Relaxed surfaces of Hf2TcGa2 (Pbam)

Miller indices refer to the conventional cell with roughly a = 7.0 Å, b = 6.6 Å, c = 3.7 Å. A slab's termination, or an adsorbate's site, needn't be the most stable one. Unless it was free, the lattice is the bulk crystal's, which may come from another functional.

A (011) slab (32 Ga, 32 Hf and 16 Tc atoms), relaxed in r2SCAN:
80
Lattice="7.6345 0 0 0 13.8722 0 0 0 27.9611" pbc="T T F"
Ga 0.942 1.012 7.748
Ga 1.241 7.602 7.823
Tc 2.125 3.362 8.025
Hf 4.388 4.466 8.274
Hf 3.5 10.878 8.404
Ga 7.308 4.618 8.533
Hf 3.71 1.435 8.596
Hf 3.961 7.916 8.616
Ga 7.471 11.478 8.576
Ga 6.091 2.511 9.241
Ga 5.998 9.533 9.201
Tc 6.901 0 9.328
Tc 6.831 6.975 9.288
Hf 1.816 5.76 9.797
Hf 1.704 12.937 9.858
Hf 1.117 9.284 10.004
Ga 4.55 12.918 10
Hf 1.1 2.33 10.203
Ga 4.584 6.006 10.396
Tc 3.817 3.466 10.742
Tc 3.824 10.345 10.798
Ga 3.149 0.925 11.189
Ga 3.048 7.824 11.181
Hf 6.45 11.477 11.346
Hf 6.49 4.475 11.385
Hf 5.874 1.094 11.661
Hf 5.873 8.072 11.659
Ga 1.619 11.298 11.928
Ga 1.617 4.359 12.015
Tc 0.893 6.922 12.384
Tc 0.915 13.864 12.381
Ga 0.195 9.487 12.715
Ga 0.158 2.515 12.823
Hf 3.619 12.756 12.909
Hf 3.567 5.832 13.042
Hf 2.922 2.34 13.41
Hf 2.944 9.308 13.363
Ga 6.314 6.009 13.564
Ga 6.326 12.962 13.559
Tc 5.598 3.464 13.991
Tc 5.635 10.408 13.97
Ga 4.908 0.91 14.402
Ga 4.919 7.863 14.397
Hf 0.655 4.565 14.598
Hf 0.677 11.533 14.551
Hf 0.032 8.04 14.919
Hf 7.614 1.116 15.052
Ga 3.44 11.357 15.138
Ga 3.403 4.385 15.246
Tc 2.684 0.008 15.58
Tc 2.706 6.95 15.577
Ga 1.982 9.513 15.946
Ga 1.98 2.575 16.034
Hf 5.36 5.8 16.302
Hf 5.359 12.778 16.3
Hf 4.783 2.395 16.615
Hf 4.744 9.397 16.576
Ga 0.551 6.049 16.78
Ga 0.45 12.948 16.772
Tc 7.409 3.527 17.163
Tc 7.416 10.406 17.219
Ga 6.649 7.866 17.565
Hf 2.499 11.543 17.758
Ga 6.683 0.955 17.961
Hf 2.481 4.588 17.957
Hf 1.894 0.936 18.103
Hf 1.783 8.112 18.164
Tc 4.332 0 18.634
Tc 4.402 6.897 18.673
Ga 5.142 11.361 18.72
Ga 5.235 4.34 18.76
Hf 7.273 5.956 19.345
Ga 3.762 2.394 19.385
Ga 3.926 9.254 19.428
Hf 7.523 12.438 19.365
Hf 0.099 2.994 19.557
Hf 6.846 9.406 19.687
Tc 1.474 10.51 19.936
Ga 2.358 6.27 20.138
Ga 2.657 12.86 20.213

A (210) slab (16 Ga, 16 Hf and 8 Tc atoms), relaxed in r2SCAN with the first 15 atoms held:
40
Lattice="3.7063 0 0 0 15.0434 0 0 0 27.2031" pbc="T T F"
Ga 1.853 10.931 11.364
Hf 0 9.193 12.114
Hf 0 2.281 12.431
Tc 1.853 0 12.456
Hf 0 12.763 12.481
Hf 0 5.851 12.798
Ga 1.853 4.113 13.548
Ga 1.853 7.818 13.655
Tc 1.853 10.483 13.995
Ga 1.853 13.148 14.334
Ga 1.853 1.81 14.441
Hf 0 0.072 15.191
Tc 1.853 5.923 15.533
Hf 0 8.203 15.508
Hf 0 3.642 15.559
Ga 1.853 10.903 7.467
Ga 1.853 1.251 7.977
Tc 1.853 13.484 8.064
Ga 1.853 5.346 8.329
Hf 0 3.408 9.163
Hf 0 7.196 9.272
Hf 0 11.596 9.321
Tc 1.853 9.206 9.415
Hf 0 14.978 9.646
Ga 1.853 1.875 10.526
Ga 1.853 13.289 10.556
Tc 1.853 4.53 10.913
Ga 1.853 7.181 11.215
Hf 0 11.79 15.861
Ga 1.853 10.013 16.565
Ga 1.853 13.777 16.713
Tc 1.853 1.319 17.03
Ga 1.853 3.96 17.638
Hf 0 5.905 17.732
Ga 1.853 7.855 17.782
Tc 1.853 11.862 18.461
Hf 0 9.953 18.614
Hf 0 13.835 18.644
Hf 0 2.259 18.7
Ga 1.853 0.476 19.781
